Relaxed surfaces of Mg3Pd4Sb (R-3m)

Miller indices refer to the conventional cell with roughly a = 4.6 Å, c = 22.3 Å. A slab's termination, or an adsorbate's site, needn't be the most stable one. Unless it was free, the lattice is the bulk crystal's, which may come from another functional.

A (0001) slab (6 Mg, 8 Pd and 2 Sb atoms), relaxed in r2SCAN with the first 8 atoms held:
16
Lattice="4.5267 0 0 -2.2633 3.9202 0 0 0 28.1417" pbc="T T F"
Pd 0 0 6.213
Mg 2.263 1.307 6.79
Pd 0 2.613 7.719
Mg 0 0 8.705
Pd 2.263 1.307 9.576
Mg 0 2.613 10.452
Pd 0 0 11.415
Sb 2.263 1.307 12.352
Pd 0 2.613 13.296
Mg 0 0 14.264
Pd 2.263 1.307 15.113
Mg 0 2.613 16.078
Pd 0 0 16.957
Mg 2.263 1.307 17.924
Pd 0 2.613 18.755
Sb 0 0 19.648

A (0001) slab with OH added as an adsorbate (1 H, 18 Mg, 1 O, 24 Pd and 6 Sb atoms), relaxed in r2SCAN with the first 24 atoms held:
50
Lattice="0 7.8405 0 -6.79 3.9202 0 0 0 28.1417" pbc="T T F"
Sb 0 0 6.005
Sb -2.263 3.92 6.005
Sb -4.527 7.84 6.005
Pd -4.527 2.613 6.909
Pd 0 2.613 6.909
Pd -2.263 6.534 6.909
Mg -2.263 1.307 7.725
Mg -4.527 5.227 7.725
Mg 0 5.227 7.725
Pd 0 0 8.697
Pd -2.263 3.92 8.697
Pd -4.527 7.84 8.697
Mg -4.527 2.613 9.6
Mg 0 2.613 9.6
Mg -2.263 6.534 9.6
Pd -2.263 1.307 10.513
Pd -4.527 5.227 10.513
Pd 0 5.227 10.513
Mg 0 0 11.389
Mg -2.263 3.92 11.389
Mg -4.527 7.84 11.389
Pd -4.527 2.613 12.352
Pd 0 2.613 12.352
Pd -2.263 6.534 12.352
Sb -4.527 5.217 13.288
Sb -0.001 5.225 13.321
Sb -2.266 9.137 13.284
Pd -2.256 3.899 14.227
Pd -4.538 7.816 14.228
Pd -0.003 7.827 14.229
Mg -0.001 2.621 15.246
Mg -2.26 6.52 15.207
Mg -4.534 10.44 15.199
Pd -4.533 5.204 16.018
Pd -2.261 9.128 16.008
Pd -6.789 9.169 16.127
Mg -2.25 3.927 16.936
Mg -4.543 7.843 16.94
Mg -0.007 0.02 16.973
Pd -4.521 2.633 17.865
Pd -2.281 6.552 17.88
Pd -0.003 2.648 17.98
Mg -2.301 1.329 18.786
Mg -4.52 5.238 18.802
Mg -6.788 9.176 18.984
Pd -2.311 3.884 19.424
Pd -4.494 7.8 19.432
Pd -0.035 0.272 19.489
O -0.046 6.298 20.603
H -0.741 6.308 21.266

A (0001) slab with OH added as an adsorbate (1 H, 18 Mg, 1 O, 24 Pd and 6 Sb atoms), relaxed in r2SCAN with the first 24 atoms held:
50
Lattice="0 7.8405 0 -6.79 3.9202 0 0 0 28.1417" pbc="T T F"
Sb 0 0 6.005
Sb -2.263 3.92 6.005
Sb -4.527 7.84 6.005
Pd -4.527 2.613 6.909
Pd 0 2.613 6.909
Pd -2.263 6.534 6.909
Mg -2.263 1.307 7.725
Mg -4.527 5.227 7.725
Mg 0 5.227 7.725
Pd 0 0 8.697
Pd -2.263 3.92 8.697
Pd -4.527 7.84 8.697
Mg -4.527 2.613 9.6
Mg 0 2.613 9.6
Mg -2.263 6.534 9.6
Pd -2.263 1.307 10.513
Pd -4.527 5.227 10.513
Pd 0 5.227 10.513
Mg 0 0 11.389
Mg -2.263 3.92 11.389
Mg -4.527 7.84 11.389
Pd -4.527 2.613 12.352
Pd 0 2.613 12.352
Pd -2.263 6.534 12.352
Sb -4.519 5.222 13.31
Sb -6.776 9.142 13.294
Sb -2.252 9.137 13.294
Pd -6.763 3.907 14.224
Pd -2.252 3.914 14.206
Pd -4.502 7.823 14.224
Mg -4.505 2.605 15.22
Mg -6.772 6.524 15.19
Mg -2.245 6.52 15.22
Pd -6.756 9.135 16.03
Pd -2.235 9.124 16.03
Pd -4.5 5.211 16.095
Mg -6.766 3.929 16.95
Mg -2.256 3.916 16.921
Mg -4.522 7.815 16.95
Pd -0.054 2.645 17.829
Pd -2.226 6.56 17.929
Pd -4.531 10.409 17.929
Mg -0.025 5.362 18.839
Mg -2.393 9.101 18.839
Mg -4.391 5.149 18.855
Pd -2.159 3.86 19.421
Pd -0.109 0.17 19.461
Pd -4.729 7.85 19.461
O -5.442 5.756 20.347
H -5.321 5.685 21.298

A (0001) slab with O2H added as an adsorbate (1 H, 18 Mg, 2 O, 24 Pd and 6 Sb atoms), relaxed in r2SCAN with the first 24 atoms held:
51
Lattice="0 7.8405 0 -6.79 3.9202 0 0 0 28.1417" pbc="T T F"
Sb 0 0 6.005
Sb -2.263 3.92 6.005
Sb -4.527 7.84 6.005
Pd -4.527 2.613 6.909
Pd 0 2.613 6.909
Pd -2.263 6.534 6.909
Mg -2.263 1.307 7.725
Mg -4.527 5.227 7.725
Mg 0 5.227 7.725
Pd 0 0 8.697
Pd -2.263 3.92 8.697
Pd -4.527 7.84 8.697
Mg -4.527 2.613 9.6
Mg 0 2.613 9.6
Mg -2.263 6.534 9.6
Pd -2.263 1.307 10.513
Pd -4.527 5.227 10.513
Pd 0 5.227 10.513
Mg 0 0 11.389
Mg -2.263 3.92 11.389
Mg -4.527 7.84 11.389
Pd -4.527 2.613 12.352
Pd 0 2.613 12.352
Pd -2.263 6.534 12.352
Sb -2.258 1.317 13.285
Sb -4.525 5.232 13.317
Sb 0 5.234 13.288
Pd -6.782 3.938 14.232
Pd -2.263 3.942 14.234
Pd -4.518 7.847 14.224
Mg -4.524 2.624 15.197
Mg -6.782 6.542 15.213
Mg -2.27 6.537 15.23
Pd -2.257 1.32 16.008
Pd -6.787 9.165 16.014
Pd -4.535 5.231 16.117
Mg -4.528 7.823 16.941
Mg -2.283 3.919 16.96
Mg -6.787 11.757 16.958
Pd -0.043 2.612 17.902
Pd -2.247 6.516 17.948
Pd -4.541 10.394 17.857
Mg -0.052 5.139 18.822
Mg -2.241 9.071 18.797
Mg -4.523 5.265 18.908
Pd -4.525 7.904 19.441
Pd -2.26 3.745 19.482
Pd -0.082 7.66 19.47
O -5.26 4.608 20.62
H -4.455 2.85 20.833
O -4.078 3.738 20.956

A (0001) slab with O2H added as an adsorbate (1 H, 18 Mg, 2 O, 24 Pd and 6 Sb atoms), relaxed in r2SCAN with the first 24 atoms held:
51
Lattice="0 7.8405 0 -6.79 3.9202 0 0 0 28.1417" pbc="T T F"
Sb 0 0 6.005
Sb -2.263 3.92 6.005
Sb -4.527 7.84 6.005
Pd -4.527 2.613 6.909
Pd 0 2.613 6.909
Pd -2.263 6.534 6.909
Mg -2.263 1.307 7.725
Mg -4.527 5.227 7.725
Mg 0 5.227 7.725
Pd 0 0 8.697
Pd -2.263 3.92 8.697
Pd -4.527 7.84 8.697
Mg -4.527 2.613 9.6
Mg 0 2.613 9.6
Mg -2.263 6.534 9.6
Pd -2.263 1.307 10.513
Pd -4.527 5.227 10.513
Pd 0 5.227 10.513
Mg 0 0 11.389
Mg -2.263 3.92 11.389
Mg -4.527 7.84 11.389
Pd -4.527 2.613 12.352
Pd 0 2.613 12.352
Pd -2.263 6.534 12.352
Sb -4.527 5.22 13.289
Sb -6.785 9.147 13.322
Sb -2.26 9.143 13.31
Pd -2.266 3.883 14.239
Pd -4.541 7.842 14.24
Pd -6.759 3.92 14.255
Mg -2.251 6.525 15.061
Mg -6.788 6.543 15.237
Mg -4.523 10.44 15.266
Pd -4.506 5.232 16.024
Pd -0.017 5.271 16.119
Pd -2.237 9.083 16.08
Mg -2.253 3.845 16.944
Mg -6.725 3.971 17.015
Mg -4.566 7.876 16.961
Pd -2.272 6.502 17.583
Pd -6.771 6.607 17.935
Pd -4.518 10.426 18.009
Mg -4.292 5.273 18.812
Mg -2.349 8.852 18.994
Mg -0.192 5.451 19.057
Pd -2.22 3.602 19.428
Pd -6.576 4.432 19.517
Pd -4.851 7.858 19.463
O -2.119 7.188 20.544
O -0.667 6.71 20.584
H -2.275 7.33 21.491
